Relaxed structures: P42/mnm MgF2(100) on Fd-3m La2Zr2O7(110)

6 cells of MgF2(100) on 1 of La2Zr2O7(110), with [01-2] along [1-10]; the film is strained by +2.9% and −4.0% in the plane and +1.4% along its normal. The learned potential PET-MAD placed the film on the substrate, for up to three pairs of terminations. DFT then relaxed up to 6 Å on each side of the interface, with the rest of the substrate held and the rest of the film rigid, and the same atoms of each slab alone.

The interface (96 F, 20 La, 48 Mg, 70 O and 20 Zr atoms), relaxed in r2SCAN+rVV10:
254
Lattice="7.6252 0 0 0 10.7837 0 0 0 51.84" pbc="T T F"
O 1.7 8.136 6.547
O 5.925 8.134 6.553
La 3.809 9.623 6.775
Zr 0 9.255 6.872
O 1.493 0.008 7.099
O 6.132 0.007 7.099
O 3.814 0.68 8.42
La 5.697 6.744 8.547
O 0 2.134 8.641
O 3.813 5.228 8.63
La 1.927 6.744 8.553
O 3.81 8.34 8.586
Zr 1.81 1.202 8.716
Zr 5.815 1.199 8.715
O 0 5.549 8.699
O 0.003 8.571 8.706
O 2.254 2.711 10.092
O 5.368 2.712 10.088
O 1.597 10.747 10.238
O 6.027 10.748 10.24
Zr 3.811 4.118 10.399
La 7.624 4.053 10.393
La 3.812 9.314 10.628
Zr 0 9.361 10.619
O 2.242 5.39 10.902
O 5.381 5.387 10.908
O 1.597 8.108 10.88
O 6.028 8.105 10.876
O 3.813 0 12.438
La 1.906 1.348 12.438
La 5.719 1.348 12.438
O 0 2.696 12.438
O 3.813 3.158 12.438
O 0 5.854 12.438
Zr 1.906 6.74 12.438
Zr 5.719 6.74 12.438
O 3.813 7.626 12.438
O 0 10.322 12.438
O 2.233 5.392 14.017
O 5.392 5.392 14.017
O 1.579 8.088 14.017
O 6.046 8.088 14.017
La 0 4.044 14.344
Zr 3.813 4.044 14.344
Zr 0 9.436 14.344
La 3.813 9.436 14.344
O 1.579 0 14.671
O 6.046 0 14.671
O 2.233 2.696 14.671
O 5.392 2.696 14.671
O 3.813 0.462 16.25
Zr 1.906 1.348 16.25
Zr 5.719 1.348 16.25
O 0 2.234 16.25
O 3.813 4.93 16.25
O 0 5.392 16.25
La 1.906 6.74 16.25
La 5.719 6.74 16.25
O 3.813 8.088 16.25
O 0 8.55 16.25
O 1.579 0 17.83
O 6.046 0 17.83
O 2.233 2.696 17.83
O 5.392 2.696 17.83
La 0 4.044 18.157
Zr 3.813 4.044 18.157
Zr 0 9.436 18.157
La 3.813 9.436 18.157
O 2.233 5.392 18.484
O 5.392 5.392 18.484
O 1.579 8.088 18.484
O 6.046 8.088 18.484
O 3.813 0 20.063
La 1.906 1.348 20.063
La 5.719 1.348 20.063
O 0 2.696 20.063
O 3.813 3.158 20.063
O 0 5.854 20.063
Zr 1.906 6.74 20.063
Zr 5.719 6.74 20.063
O 3.813 7.626 20.063
O 0 10.322 20.063
O 1.559 8.185 21.492
O 5.359 5.445 21.639
O 6.013 8.123 21.648
O 2.248 5.425 21.654
La 3.754 9.237 21.888
Zr 7.612 9.373 21.925
La 0.037 4.133 22.028
Zr 3.805 4.119 22.064
O 5.982 0.022 22.226
O 2.242 2.713 22.347
O 5.485 2.792 22.252
O 1.614 10.777 22.319
Zr 5.861 1.378 23.66
Zr 1.843 1.274 23.809
O 7.595 5.516 23.821
O 0.099 8.419 23.806
O 0.058 2.222 23.943
O 3.824 5.106 23.905
La 5.65 6.667 24.015
O 3.697 8.303 24.016
O 3.888 1.122 24.213
La 1.935 6.531 24.244
O 6.286 10.731 25.056
O 1.659 10.549 25.253
Zr 7.603 9.253 25.598
La 4.104 10.009 25.683
O 5.769 8.299 26.005
O 0.955 7.529 26.373
F 1.081 4.71 26.805
F 5.947 5.76 26.846
F 3.464 3.025 26.957
F 3.398 6.426 26.982
F 5.545 0.931 27.353
Mg 0.015 6.077 27.617
Mg 5.098 7.345 27.614
F 0.261 9.872 27.585
Mg 2.196 7.867 27.779
F 3.796 8.931 27.849
Mg 2.65 4.542 27.852
Mg 4.903 2.588 28.095
Mg 7.379 0.813 28.166
F 6.754 7.671 28.729
F 1.523 1.004 28.789
F 6.767 2.59 28.768
F 1.702 6.185 28.843
F 4.325 4.289 28.903
F 1.776 3.542 29.442
F 6.855 5.192 29.403
F 4.216 6.929 29.463
F 1.714 8.613 29.506
F 4.2 1.521 29.551
F 6.605 10.584 29.617
Mg 7.465 8.846 30.218
Mg 2.365 1.772 30.294
Mg 7.575 3.592 30.273
Mg 5.066 5.335 30.341
Mg 2.414 7.026 30.509
Mg 4.901 10.714 30.49
F 5.607 8.986 31.149
F 3.093 0.03 31.184
F 0.585 1.924 31.206
F 5.758 3.66 31.211
F 0.585 7.252 31.24
F 3.227 5.433 31.263
F 3.156 2.749 31.823
F 0.65 4.602 31.804
F 5.716 6.366 31.838
F 0.584 9.942 31.78
F 5.666 0.945 31.91
F 3.151 8.142 31.883
Mg 7.498 0.815 32.706
Mg 4.956 2.612 32.706
Mg 2.415 4.409 32.706
Mg 7.498 6.207 32.706
Mg 4.956 8.004 32.706
Mg 2.415 9.801 32.706
F 1.665 0.657 33.577
F 6.749 2.454 33.577
F 4.207 4.251 33.577
F 1.665 6.049 33.577
F 6.749 7.846 33.577
F 4.207 9.643 33.577
F 4.205 1.553 34.156
F 1.664 3.35 34.156
F 6.747 5.148 34.156
F 4.205 6.945 34.156
F 1.664 8.742 34.156
F 6.747 10.54 34.156
Mg 2.413 1.714 35.029
Mg 7.497 3.511 35.029
Mg 4.955 5.309 35.029
Mg 2.413 7.106 35.029
Mg 7.497 8.903 35.029
Mg 4.955 10.7 35.029
F 3.165 0.077 35.906
F 0.623 1.874 35.906
F 5.706 3.672 35.906
F 3.165 5.469 35.906
F 0.623 7.266 35.906
F 5.706 9.064 35.906
F 5.707 0.975 36.479
F 3.165 2.772 36.479
F 0.623 4.57 36.479
F 5.707 6.367 36.479
F 3.165 8.164 36.479
F 0.623 9.961 36.479
Mg 7.498 0.815 37.355
Mg 4.956 2.612 37.355
Mg 2.415 4.409 37.355
Mg 7.498 6.207 37.355
Mg 4.956 8.004 37.355
Mg 2.415 9.801 37.355
F 1.665 0.657 38.226
F 6.749 2.454 38.226
F 4.207 4.251 38.226
F 1.665 6.049 38.226
F 6.749 7.846 38.226
F 4.207 9.643 38.226
F 4.205 1.553 38.805
F 1.664 3.35 38.805
F 6.747 5.148 38.805
F 4.205 6.945 38.805
F 1.664 8.742 38.805
F 6.747 10.54 38.805
Mg 2.413 1.714 39.678
Mg 7.497 3.511 39.678
Mg 4.955 5.309 39.678
Mg 2.413 7.106 39.678
Mg 7.497 8.903 39.678
Mg 4.955 10.7 39.678
F 3.154 0.065 40.547
F 0.613 1.863 40.547
F 5.696 3.66 40.547
F 3.154 5.457 40.547
F 0.613 7.255 40.547
F 5.696 9.052 40.547
F 5.692 0.958 41.163
F 3.151 2.756 41.163
F 0.609 4.553 41.163
F 5.692 6.35 41.163
F 3.151 8.148 41.163
F 0.609 9.945 41.163
Mg 7.497 0.816 42.021
Mg 4.956 2.613 42.021
Mg 2.414 4.41 42.021
Mg 7.497 6.208 42.021
Mg 4.956 8.005 42.021
Mg 2.414 9.802 42.021
F 1.691 0.692 42.868
F 6.774 2.49 42.868
F 4.232 4.287 42.868
F 1.691 6.084 42.868
F 6.774 7.881 42.868
F 4.232 9.679 42.868
F 4.267 1.636 43.569
F 1.725 3.434 43.569
F 6.808 5.231 43.569
F 4.267 7.028 43.569
F 1.725 8.825 43.569
F 6.808 10.623 43.569
Mg 2.377 1.663 44.395
Mg 7.461 3.46 44.395
Mg 4.919 5.258 44.395
Mg 2.377 7.055 44.395
Mg 7.461 8.852 44.395
Mg 4.919 10.649 44.395
F 3.283 0.247 45.33
F 0.741 2.044 45.33
F 5.824 3.841 45.33
F 3.283 5.639 45.33
F 0.741 7.436 45.33
F 5.824 9.233 45.33

The strained slab of P42/mnm MgF2(100) alone (96 F and 48 Mg atoms), relaxed in r2SCAN+rVV10:
144
Lattice="7.6252 0 0 0 10.7837 0 0 0 32" pbc="T T F"
F 5.816 1.097 6.878
F 3.275 2.895 6.878
F 0.733 4.692 6.878
F 5.816 6.489 6.878
F 3.274 8.286 6.878
F 0.732 10.083 6.878
Mg 7.458 0.723 7.799
Mg 4.917 2.521 7.798
Mg 2.375 4.318 7.798
Mg 7.458 6.115 7.799
Mg 4.917 7.912 7.799
Mg 2.375 9.709 7.799
F 1.721 0.697 8.626
F 6.804 2.494 8.626
F 4.263 4.292 8.626
F 1.721 6.089 8.626
F 6.804 7.886 8.627
F 4.263 9.684 8.626
F 4.233 1.554 9.329
F 1.691 3.352 9.329
F 6.775 5.149 9.329
F 4.233 6.946 9.329
F 1.691 8.743 9.33
F 6.774 10.541 9.33
Mg 2.413 1.677 10.166
Mg 7.497 3.474 10.166
Mg 4.955 5.271 10.166
Mg 2.413 7.069 10.166
Mg 7.497 8.866 10.166
Mg 4.955 10.663 10.166
F 3.15 0.024 11.03
F 0.609 1.821 11.03
F 5.692 3.618 11.03
F 3.15 5.416 11.03
F 0.608 7.213 11.03
F 5.692 9.01 11.03
F 5.693 0.924 11.648
F 3.151 2.721 11.648
F 0.609 4.518 11.648
F 5.693 6.316 11.648
F 3.151 8.113 11.648
F 0.609 9.91 11.648
Mg 7.494 0.775 12.515
Mg 4.953 2.572 12.515
Mg 2.411 4.37 12.515
Mg 7.494 6.167 12.515
Mg 4.953 7.964 12.515
Mg 2.411 9.762 12.515
F 1.661 0.617 13.386
F 6.745 2.414 13.386
F 4.203 4.212 13.386
F 1.661 6.009 13.386
F 6.745 7.806 13.386
F 4.203 9.604 13.386
F 4.202 1.514 13.965
F 1.66 3.311 13.965
F 6.743 5.108 13.965
F 4.202 6.905 13.965
F 1.66 8.703 13.965
F 6.743 10.5 13.965
Mg 2.409 1.674 14.838
Mg 7.493 3.472 14.838
Mg 4.951 5.269 14.838
Mg 2.409 7.066 14.838
Mg 7.493 8.864 14.838
Mg 4.951 10.661 14.838
F 3.161 0.038 15.716
F 0.619 1.835 15.716
F 5.702 3.632 15.716
F 3.161 5.429 15.716
F 0.619 7.227 15.716
F 5.702 9.024 15.716
F 5.703 0.935 16.288
F 3.161 2.733 16.288
F 0.62 4.53 16.288
F 5.703 6.327 16.288
F 3.161 8.125 16.288
F 0.62 9.922 16.288
Mg 7.494 0.775 17.165
Mg 4.953 2.572 17.165
Mg 2.411 4.37 17.165
Mg 7.494 6.167 17.165
Mg 4.953 7.964 17.165
Mg 2.411 9.762 17.165
F 1.661 0.617 18.036
F 6.745 2.414 18.036
F 4.203 4.212 18.036
F 1.661 6.009 18.036
F 6.745 7.806 18.036
F 4.203 9.604 18.036
F 4.202 1.514 18.615
F 1.66 3.311 18.615
F 6.743 5.108 18.615
F 4.202 6.905 18.615
F 1.66 8.703 18.615
F 6.743 10.5 18.615
Mg 2.409 1.674 19.488
Mg 7.493 3.472 19.488
Mg 4.951 5.269 19.488
Mg 2.409 7.066 19.488
Mg 7.493 8.864 19.488
Mg 4.951 10.661 19.488
F 3.151 0.026 20.357
F 0.609 1.823 20.357
F 5.692 3.62 20.357
F 3.151 5.418 20.357
F 0.609 7.215 20.357
F 5.692 9.012 20.357
F 5.689 0.919 20.972
F 3.147 2.716 20.972
F 0.605 4.513 20.972
F 5.689 6.311 20.972
F 3.147 8.108 20.972
F 0.605 9.905 20.972
Mg 7.494 0.776 21.831
Mg 4.952 2.574 21.831
Mg 2.41 4.371 21.831
Mg 7.494 6.168 21.831
Mg 4.952 7.966 21.831
Mg 2.41 9.763 21.831
F 1.687 0.653 22.677
F 6.77 2.45 22.677
F 4.229 4.247 22.677
F 1.687 6.045 22.677
F 6.77 7.842 22.677
F 4.229 9.639 22.677
F 4.263 1.597 23.378
F 1.721 3.394 23.378
F 6.805 5.191 23.378
F 4.263 6.989 23.378
F 1.721 8.786 23.378
F 6.805 10.583 23.378
Mg 2.374 1.624 24.204
Mg 7.457 3.421 24.204
Mg 4.915 5.218 24.204
Mg 2.374 7.015 24.204
Mg 7.457 8.813 24.204
Mg 4.915 10.61 24.204
F 3.279 0.207 25.14
F 0.737 2.005 25.14
F 5.821 3.802 25.14
F 3.279 5.599 25.14
F 0.737 7.396 25.14
F 5.821 9.194 25.14
